Relaxed crystal structures

Sr7Ag3 (P63mc), relaxed in r2SCAN:
{"group": "P6_3mc", "cell": {"a": 11.336, "c": 7.312}, "sites": [["Sr", "2b", "1/3", "2/3", 0], ["Sr", "6c", 0.1248, 0.8752, 0.2031], ["Sr", "6c", 0.4583, 0.5417, 0.5144], ["Ag", "6c", 0.1886, 0.8114, 0.7841]]}

Pr7Hg3 (P63mc), relaxed in r2SCAN:
{"group": "P6_3mc", "cell": {"a": 10.541, "c": 6.848}, "sites": [["Pr", "2b", "1/3", "2/3", 0], ["Pr", "6c", 0.1226, 0.8774, 0.15], ["Pr", "6c", 0.4633, 0.5367, 0.4159], ["Hg", "6c", 0.197, 0.803, 0.7141]]}
